Relaxed structures from a DFT study of one Ni atom on free-standing monolayer 1T-PtS2 with one S vacancy in the upper face

They can include metastable forms and reference structures, such as a clean host or a free molecule. Learned potentials proposed many of the starting structures, and made any amorphous part.

A slab (NiPt16S31), relaxed in r2SCAN+rVV10:
48
Lattice="14.0943 0 0 -7.0471 12.206 0 0 0 16" pbc="T T F"
Ni 12.029 1.184 6.343
S 10.217 2.269 6.743
S 3.554 2.049 7.116
S 7.002 2.043 7.098
S -1.754 5.083 7.108
S 1.754 5.07 7.132
S 5.266 5.097 7.138
S 8.776 5.126 7.109
S -3.513 8.124 7.142
S 0.009 8.134 7.129
S 3.544 8.149 7.146
S 7.06 8.08 7.14
S -5.265 11.161 7.117
S -1.747 11.187 7.123
S 1.791 11.181 7.098
S -0.084 1.972 7.184
S 5.351 11.272 7.245
Pt 1.748 0.952 8.31
Pt 8.821 1.036 8.292
Pt 10.561 4.063 8.308
Pt 5.274 1.014 8.376
Pt 3.5 4.045 8.389
Pt -0.028 4.052 8.373
Pt 7.033 4.073 8.363
Pt -1.748 7.11 8.38
Pt 1.77 7.115 8.379
Pt 5.297 7.139 8.405
Pt 8.816 7.121 8.402
Pt -3.5 10.161 8.374
Pt 0.022 10.174 8.365
Pt 3.537 10.195 8.39
Pt 7.112 10.184 8.352
Pt 12.498 0.925 8.728
S 7.096 0.015 9.594
S 10.56 0.034 9.633
S 1.723 2.979 9.608
S 5.281 3.046 9.625
S 8.815 3.047 9.558
S 0.013 6.072 9.611
S 3.523 6.094 9.631
S 7.051 6.093 9.641
S 10.593 6.06 9.621
S -5.27 9.183 9.636
S -1.732 9.15 9.625
S 1.789 9.163 9.609
S 5.33 9.203 9.638
S -3.567 12.199 9.603
S 12.309 3.05 9.657

A slab (NiPt16S31, net moment 2 μB), relaxed in r2SCAN+rVV10:
48
Lattice="14.0943 0 0 -7.0471 12.206 0 0 0 16" pbc="T T F"
Ni 3.569 10.214 6.206
S 0.011 2.041 7.14
S -5.287 11.218 7.14
S 3.558 2.069 7.2
S 7.074 2.063 7.211
S 10.582 2.063 7.208
S -1.754 5.104 7.192
S 1.788 5.114 7.177
S 5.311 5.118 7.211
S 8.828 5.112 7.229
S -3.516 8.157 7.192
S 0.014 8.161 7.19
S 7.064 8.156 7.207
S 3.546 8.285 7.234
S -1.737 11.22 7.177
S 1.888 11.157 7.234
S 5.227 11.171 7.187
Pt 1.733 1.015 8.354
Pt 5.29 1.039 8.448
Pt 12.388 1.013 8.374
Pt 0.016 4.082 8.414
Pt 3.531 4.084 8.448
Pt -1.75 7.142 8.44
Pt 1.771 7.154 8.439
Pt -3.517 10.202 8.413
Pt 0.021 10.186 8.439
Pt 7.058 10.244 8.373
Pt 8.867 1.041 8.462
Pt 7.07 4.097 8.477
Pt 10.604 4.076 8.466
Pt 5.322 7.181 8.461
Pt 8.819 7.168 8.466
Pt 3.547 10.2 8.729
S 3.479 0.023 9.655
S 7.077 0.02 9.676
S -1.696 3.018 9.664
S 1.747 3.024 9.655
S 5.294 3.072 9.706
S 8.832 3.07 9.713
S -3.507 6.128 9.693
S 0.017 6.112 9.672
S 3.543 6.142 9.676
S 7.062 6.137 9.713
S -1.759 9.188 9.672
S -5.295 9.251 9.664
S 10.66 0.115 9.785
S 1.694 9.131 9.794
S 5.417 9.197 9.784

A slab (NiPt16S31), relaxed in r2SCAN+rVV10:
48
Lattice="14.0943 0 0 -7.0471 12.206 0 0 0 16" pbc="T T F"
Ni -0.002 0.001 6.382
S -0.002 2.055 6.942
S -5.27 11.18 6.942
S 5.266 11.18 6.942
S 7.045 2.046 7.121
S 3.577 2.068 7.08
S 10.513 2.068 7.08
S -1.776 5.096 7.092
S 1.772 5.096 7.092
S 5.292 5.082 7.121
S 8.798 5.082 7.121
S -3.524 8.124 7.092
S -0.002 8.139 7.109
S 3.52 8.124 7.092
S 7.045 8.074 7.08
S -1.75 11.196 7.092
S 1.746 11.196 7.092
Pt 1.757 1.017 8.208
Pt 12.333 1.017 8.208
Pt 7.045 10.176 8.208
Pt -0.002 4.07 8.305
Pt -3.526 10.173 8.305
Pt 3.521 10.173 8.305
Pt 5.271 1.018 8.355
Pt 8.82 1.018 8.355
Pt 3.514 4.059 8.355
Pt 7.045 4.07 8.379
Pt 10.575 4.059 8.355
Pt -1.762 7.123 8.359
Pt 1.758 7.122 8.359
Pt 5.289 7.133 8.355
Pt 8.801 7.133 8.355
Pt -0.002 10.171 8.359
S -1.726 2.996 9.544
S 1.722 2.996 9.544
S -5.318 9.217 9.545
S 5.314 9.217 9.544
S -3.594 12.203 9.544
S 3.59 12.203 9.545
S 7.045 0.002 9.602
S 5.273 3.047 9.618
S 8.817 3.047 9.617
S -0.002 6.097 9.595
S 3.522 6.104 9.602
S 7.045 6.116 9.617
S 10.568 6.104 9.602
S -1.77 9.159 9.596
S 1.765 9.159 9.596

A slab (NiPt16S31, net moment 2 μB), relaxed in r2SCAN+rVV10:
48
Lattice="14.0943 0 0 -7.0471 12.206 0 0 0 16" pbc="T T F"
S -0.002 2.059 6.693
S 3.742 2.163 6.684
S 10.348 2.163 6.683
S 7.045 7.884 6.684
S -5.267 11.178 6.693
S 5.263 11.178 6.693
S 7.045 2.05 6.767
S -1.768 5.097 6.796
S 1.764 5.097 6.796
S 5.296 5.08 6.767
S 8.794 5.08 6.767
S -3.519 8.13 6.796
S -0.002 8.139 6.792
S 3.515 8.13 6.796
S -1.753 11.189 6.795
S 1.749 11.189 6.795
Ni 14.092 0.001 7.876
Pt 1.954 1.131 7.904
Pt 12.135 1.131 7.903
Pt 7.045 9.948 7.904
Pt 5.322 1.028 8.035
Pt 8.769 1.028 8.035
Pt -0.002 4.06 8.034
Pt 3.549 4.098 8.035
Pt 7.045 4.07 8.023
Pt 10.541 4.098 8.035
Pt -1.76 7.123 8.049
Pt 1.756 7.123 8.049
Pt 5.272 7.084 8.035
Pt 8.818 7.083 8.035
Pt -3.534 10.178 8.033
Pt -0.002 10.169 8.049
Pt 3.53 10.178 8.034
S 3.521 0.041 9.232
S 10.569 0.041 9.232
S 1.795 3.033 9.232
S 12.295 3.033 9.232
S 5.318 9.136 9.232
S 8.772 9.136 9.232
S 5.3 3.063 9.289
S 8.79 3.062 9.289
S -3.507 6.115 9.317
S -0.002 6.092 9.294
S 3.503 6.115 9.317
S 7.045 6.084 9.289
S -1.774 9.162 9.294
S 1.77 9.162 9.294
S -0.002 12.186 9.317

A slab (NiPt16S31, net moment 2 μB), relaxed in r2SCAN+rVV10:
48
Lattice="14.0943 0 0 -7.0471 12.206 0 0 0 16" pbc="T T F"
Ni 14.092 0.001 6.383
S -0.001 2.055 6.94
S -5.271 11.18 6.939
S 5.266 11.179 6.94
S 7.045 2.046 7.12
S 3.577 2.067 7.079
S 10.514 2.067 7.079
S -1.776 5.096 7.09
S 1.772 5.096 7.09
S 5.293 5.082 7.12
S 8.798 5.082 7.12
S -3.524 8.124 7.09
S -0.002 8.139 7.107
S 3.52 8.124 7.09
S 7.045 8.075 7.08
S -1.75 11.196 7.09
S 1.746 11.196 7.09
Pt 1.757 1.018 8.206
Pt 12.333 1.017 8.206
Pt 7.045 10.176 8.207
Pt -0.002 4.07 8.303
Pt -3.526 10.173 8.303
Pt 3.522 10.173 8.304
Pt 5.271 1.018 8.354
Pt 8.82 1.018 8.354
Pt 3.515 4.059 8.353
Pt 7.045 4.07 8.378
Pt 10.576 4.059 8.354
Pt -1.762 7.123 8.357
Pt 1.758 7.122 8.357
Pt 5.289 7.133 8.354
Pt 8.801 7.133 8.354
Pt -0.002 10.171 8.358
S -1.726 2.995 9.543
S 1.722 2.996 9.543
S -5.318 9.217 9.543
S 5.314 9.217 9.543
S -3.594 12.203 9.543
S 3.591 12.203 9.543
S 7.045 0.002 9.6
S 5.273 3.047 9.616
S 8.817 3.047 9.616
S -3.526 6.104 9.6
S -0.002 6.098 9.594
S 3.522 6.104 9.6
S 7.045 6.116 9.617
S -1.77 9.16 9.594
S 1.765 9.159 9.594

A slab (NiPt16S31, net moment 2 μB), relaxed in r2SCAN+rVV10:
48
Lattice="14.0943 0 0 -7.0471 12.206 0 0 0 16" pbc="T T F"
S 3.543 2.046 6.247
S 10.55 2.046 6.244
S 0.033 2.058 6.17
S 1.76 5.077 6.248
S -3.531 8.131 6.242
S -0.002 8.138 6.249
S 3.53 8.143 6.248
S 7.046 8.114 6.247
S 5.281 11.149 6.171
S -5.295 11.195 6.183
S -1.76 11.198 6.242
S 7.037 2.045 6.268
S -1.764 5.072 6.262
S 5.286 5.086 6.266
S 8.795 5.089 6.268
S 1.772 11.197 6.262
Pt 12.4 0.979 7.316
Pt 1.719 0.997 7.392
Pt 7.043 10.219 7.392
Pt 5.261 1.016 7.508
Pt 8.819 1.024 7.512
Pt 0.008 4.056 7.497
Pt 3.51 4.053 7.504
Pt 7.037 4.074 7.523
Pt 10.57 4.056 7.512
Pt -1.765 7.118 7.496
Pt 1.769 7.116 7.482
Pt 5.292 7.139 7.504
Pt 8.798 7.142 7.508
Pt -3.537 10.179 7.461
Pt 0 10.175 7.496
Pt 3.538 10.171 7.497
S 7.039 0.004 8.746
S 1.736 2.986 8.723
S 0.004 6.105 8.746
S 3.525 6.102 8.739
S 10.563 6.108 8.746
S 1.762 9.15 8.746
S -5.317 9.22 8.711
S -1.775 9.162 8.731
S 5.329 9.21 8.723
S -3.596 12.201 8.711
S 10.614 0.026 8.768
S 5.271 3.049 8.766
S 8.811 3.05 8.767
S 12.332 3.001 8.767
S 7.042 6.117 8.766
Ni 11.791 1.329 9.83

A slab (NiPt16S31, net moment 2 μB), relaxed in r2SCAN+rVV10:
48
Lattice="14.0943 0 0 -7.0471 12.206 0 0 0 16" pbc="T T F"
S 6.893 2.077 6.54
S 5.204 5.133 6.55
S 8.694 5.198 6.539
S 3.507 2.044 6.607
S 1.656 5.101 6.641
S -3.539 8.144 6.649
S 7.03 8.147 6.607
S 3.458 8.221 6.641
S -5.302 11.198 6.619
S -1.776 11.198 6.648
S -0.004 2.006 6.67
S 10.413 2.125 6.653
S -1.8 5.048 6.716
S -0.035 8.157 6.665
S 1.774 11.241 6.715
S 5.308 11.207 6.67
Pt 1.746 1.018 7.82
Pt 8.657 1.104 7.826
Pt 3.47 4.084 7.833
Pt 6.969 4.113 7.786
Pt 10.419 4.156 7.825
Pt 5.245 7.159 7.833
Pt 7.039 10.185 7.82
Pt 5.23 1.033 7.879
Pt -1.788 7.123 7.911
Pt 1.723 7.142 7.893
Pt 8.767 7.16 7.879
Pt -3.542 10.182 7.883
Pt -0.016 10.193 7.91
Pt 3.543 10.218 7.95
Pt -0.03 4.028 7.951
Pt 12.934 0.67 8.204
Ni 10.82 1.892 8.845
S 3.466 0.002 9.132
S 7.001 0.034 9.144
S 1.787 3.02 9.12
S 5.24 3.098 9.079
S 8.728 3.098 9.141
S 3.502 6.115 9.089
S 6.984 6.118 9.079
S 10.518 6.125 9.144
S 5.324 9.15 9.12
S -1.784 9.167 9.144
S 8.778 9.203 9.132
S -0.026 6.103 9.166
S 1.749 9.177 9.166
S -1.338 2.67 9.461
S 4.065 12.031 9.46

A slab (NiPt16S31, net moment 2 μB), relaxed in r2SCAN+rVV10:
48
Lattice="14.0943 0 0 -7.0471 12.206 0 0 0 16" pbc="T T F"
S 6.941 2.1 6.242
S 10.636 2.091 6.223
S 1.764 11.098 6.207
S -0.005 2.008 6.314
S 3.532 2.045 6.348
S -1.77 5.084 6.334
S 1.765 5.077 6.326
S -3.537 8.136 6.341
S -0.01 8.134 6.329
S 3.539 8.141 6.338
S -5.297 11.194 6.307
S -1.758 11.206 6.337
S 5.284 11.207 6.311
S 5.287 5.097 6.369
S 8.798 5.073 6.372
S 7.045 8.125 6.363
Pt 8.818 1.023 7.272
Pt 1.722 0.993 7.514
Pt 12.359 1.011 7.518
Pt 7.042 10.23 7.521
Pt 5.269 1.03 7.594
Pt 10.59 4.04 7.589
Pt -0.001 4.056 7.556
Pt 3.507 4.055 7.595
Pt 7.031 4.061 7.614
Pt -1.764 7.116 7.576
Pt 1.762 7.118 7.566
Pt 5.288 7.143 7.608
Pt 8.798 7.135 7.609
Pt -3.53 10.181 7.567
Pt 0.013 10.174 7.563
Pt 3.515 10.181 7.556
S 10.531 0.047 8.788
S 7.159 0.062 8.771
S 8.816 2.923 8.807
S -1.732 3.006 8.816
S 1.725 3.004 8.812
S 0.003 6.095 8.812
S 3.515 6.104 8.829
S 10.567 6.093 8.838
S -5.313 9.214 8.817
S -1.759 9.164 8.825
S 1.763 9.159 8.812
S 5.302 9.226 8.827
S -3.572 12.204 8.821
S 5.271 3.049 8.86
S 7.046 6.107 8.872
Ni 8.866 0.978 9.793

A slab (NiPt16S31), relaxed in r2SCAN+rVV10:
48
Lattice="14.0943 0 0 -7.0471 12.206 0 0 0 16" pbc="T T F"
S 0.196 2.356 6.532
S 5.105 10.858 6.531
S -5.332 11.216 6.536
S 7.019 8.045 6.65
S 7.111 2.024 6.748
S 3.589 2.104 6.65
S 8.849 5.035 6.747
S 1.778 5.129 6.723
S 5.32 5.066 6.722
S -3.544 8.136 6.678
S 3.494 8.101 6.723
S -1.771 11.207 6.678
S -1.759 5.13 6.779
S -0.024 8.151 6.764
S 1.725 11.164 6.779
Pt 12.82 0.735 6.938
S 10.733 1.94 6.916
Pt 1.739 1.067 7.724
Pt 6.992 10.166 7.724
Pt 5.262 1.03 7.937
Pt 8.786 7.134 7.937
Pt -3.578 10.203 7.868
Pt 3.533 4.073 7.957
Pt 7.072 4.054 7.994
Pt 0.036 4.165 8.006
Pt 1.738 7.133 8.008
Pt 5.286 7.11 7.957
Pt -1.798 7.162 8.002
Pt 3.458 10.092 8.006
Pt -0.054 10.182 8.001
Pt 8.81 0.958 8.058
Pt 10.622 4.098 8.058
Ni 11.702 1.381 9.038
S 3.399 0.023 9.088
S 8.726 9.25 9.088
S 6.98 0.016 9.227
S 1.765 3.01 9.158
S 5.283 3.046 9.215
S 3.524 6.103 9.226
S 7.051 6.108 9.215
S 10.523 6.153 9.227
S -1.86 9.211 9.206
S 5.323 9.172 9.158
S 8.83 3.039 9.284
S -0.03 6.178 9.294
S 1.682 9.143 9.294
S -1.669 3.378 9.469
S 3.287 11.962 9.468

A slab (NiPt16S31), relaxed in r2SCAN+rVV10:
48
Lattice="14.0943 0 0 -7.0471 12.206 0 0 0 16" pbc="T T F"
Ni 10.786 0.401 6.534
S 10.028 2.366 6.478
S -1.747 5.087 6.921
S 1.781 11.203 6.854
S 5.387 11.171 6.92
S 0.029 1.982 6.982
S 3.543 2.03 7.018
S 6.946 2.05 6.96
S 1.771 5.071 6.976
S 5.261 5.089 6.992
S 8.746 5.145 6.951
S 7.069 8.04 6.967
S -3.528 8.127 6.993
S 0.002 8.129 6.952
S 3.547 8.133 6.959
S -5.249 11.181 7.008
S -1.773 11.192 6.992
Pt 8.765 1.048 8.121
Pt 10.554 4.06 8.106
Pt 1.754 0.979 8.208
Pt -0.006 4.045 8.188
Pt 7.019 4.079 8.22
Pt -1.751 7.102 8.211
Pt 1.772 7.116 8.203
Pt 5.293 7.136 8.24
Pt 0.01 10.165 8.188
Pt 3.549 10.184 8.171
Pt 7.121 10.177 8.19
Pt 12.51 0.936 8.271
Pt 5.261 1.009 8.264
Pt 3.5 4.048 8.253
Pt 8.814 7.116 8.262
Pt -3.505 10.153 8.254
S 10.621 0.045 9.392
S 8.813 3.045 9.39
S 12.309 2.977 9.351
S 0.01 6.086 9.445
S 1.799 9.174 9.421
S 5.311 9.207 9.444
S 1.713 3.006 9.475
S 5.277 3.051 9.504
S 10.605 6.032 9.453
S 3.515 6.108 9.473
S 7.041 6.097 9.497
S -1.708 9.142 9.465
S -5.294 9.181 9.491
S -3.557 12.174 9.522
S 0.044 12.201 9.46

A slab (NiPt16S31, net moment 2 μB), relaxed in r2SCAN+rVV10:
48
Lattice="14.0943 0 0 -7.0471 12.206 0 0 0 16" pbc="T T F"
S -0.002 2.06 6.722
S 3.58 2.101 6.736
S 10.509 2.101 6.736
S 7.045 8.102 6.735
S -5.293 11.225 6.722
S 5.289 11.225 6.722
S 7.045 2.068 6.787
S -1.771 5.114 6.759
S 1.766 5.114 6.759
S 5.284 5.118 6.787
S 8.806 5.118 6.787
S -3.533 8.166 6.759
S -0.002 8.17 6.753
S 3.528 8.166 6.759
S -1.764 11.23 6.759
S 1.76 11.23 6.759
Pt 1.739 1.038 7.943
Pt 12.351 1.038 7.942
Pt 7.045 10.228 7.942
Pt 5.275 1.05 8.023
Pt 8.815 1.05 8.023
Pt -0.002 4.093 7.988
Pt 3.517 4.094 8.023
Pt 7.045 4.101 8.033
Pt 10.573 4.094 8.023
Pt -1.765 7.152 8.003
Pt 1.761 7.152 8.003
Pt 5.288 7.16 8.023
Pt 8.803 7.16 8.023
Pt -3.533 10.208 7.988
Pt -0.002 10.206 8.003
Pt 3.528 10.208 7.988
Ni -0.002 0.031 9.23
S 3.473 0.031 9.236
S 10.617 0.03 9.236
S -1.738 3.043 9.236
S 1.734 3.043 9.236
S -0.002 6.129 9.246
S -5.31 9.231 9.236
S -1.77 9.191 9.246
S 1.765 9.191 9.246
S 5.306 9.231 9.236
S 7.045 0.025 9.267
S 5.278 3.081 9.278
S 8.812 3.081 9.278
S -3.519 6.14 9.267
S 3.515 6.14 9.267
S 7.045 6.142 9.278

A slab (NiPt16S31, net moment 2 μB), relaxed in r2SCAN+rVV10:
48
Lattice="14.0943 0 0 -7.0471 12.206 0 0 0 16" pbc="T T F"
S 0.168 2.365 6.552
S 5.086 10.891 6.567
S -5.343 11.219 6.601
S 10.604 2.014 6.665
S 3.56 2.113 6.713
S -3.546 8.136 6.728
S 6.997 8.067 6.716
S -1.773 11.208 6.727
Pt 12.626 0.856 6.807
S 7.085 2.029 6.766
S -1.749 5.114 6.811
S 1.743 5.142 6.837
S 5.278 5.091 6.791
S 8.832 5.054 6.765
S -0.021 8.149 6.84
S 3.467 8.128 6.84
S 1.744 11.164 6.814
Pt 1.693 1.043 7.8
Pt 6.99 10.216 7.807
Pt -3.579 10.203 7.918
Pt 5.255 1.037 7.978
Pt 8.853 1.001 8.026
Pt 10.608 4.037 8.025
Pt 3.507 4.074 8.039
Pt 7.058 4.062 8.019
Pt -1.806 7.147 8.047
Pt 5.273 7.132 8.042
Pt 8.777 7.135 7.979
Pt -0.046 10.196 8.048
Pt 0.001 4.128 8.08
Pt 1.724 7.143 8.115
Pt 3.472 10.143 8.084
S 3.395 0.029 9.136
S 8.722 9.248 9.139
S 7.012 0.046 9.249
Ni 12.336 1.012 9.195
S 1.735 2.986 9.237
S 10.514 6.108 9.248
S 5.328 9.209 9.243
S 5.282 3.049 9.257
S 8.837 3.035 9.252
S 3.518 6.105 9.32
S 7.048 6.106 9.258
S -1.856 9.208 9.251
S -1.752 3.2 9.444
S -0.065 6.15 9.368
S 1.686 9.186 9.369
S 3.396 12.123 9.448

A slab (NiPt16S31, net moment 2 μB), relaxed in r2SCAN+rVV10:
48
Lattice="14.0943 0 0 -7.0471 12.206 0 0 0 16" pbc="T T F"
S -0.019 2.071 6.289
S 3.479 2.063 6.333
S 6.92 2.086 6.289
S -5.314 11.194 6.32
S -1.792 5.089 6.38
S 1.746 5.124 6.351
S 5.274 5.086 6.371
S 8.8 5.059 6.412
S -3.542 8.134 6.369
S 7.045 8.109 6.379
S -0.004 8.171 6.388
S 3.51 8.198 6.394
S -1.771 11.2 6.355
S 5.305 11.191 6.393
S 10.576 1.985 6.472
S 1.815 11.237 6.477
Pt 1.673 1.002 7.517
Pt 5.207 1.034 7.592
Pt 12.464 0.981 7.604
Pt 8.709 1.091 7.596
Pt -0.01 4.086 7.589
Pt 3.477 4.07 7.601
Pt 6.997 4.069 7.639
Pt -1.773 7.135 7.619
Pt 5.283 7.135 7.618
Pt 8.796 7.126 7.636
Pt 1.755 7.151 7.625
Pt -3.544 10.184 7.586
Pt -0.002 10.204 7.637
Pt 7.064 10.199 7.555
Pt 10.591 4.047 7.663
Pt 3.567 10.19 7.703
S 3.42 0.011 8.82
S 6.982 0.056 8.847
S 1.709 3.013 8.819
S -5.299 9.198 8.848
S -1.709 3.011 8.873
S 8.836 3.037 8.935
S 5.224 3.052 8.861
S -3.527 6.109 8.872
S -0.005 6.118 8.863
S 3.513 6.109 8.856
S 7.027 6.102 8.885
S 5.364 9.148 8.885
S -1.781 9.178 8.855
S 1.755 9.179 8.909
S 4.137 12.003 9.226
Ni 9.812 1.208 9.711
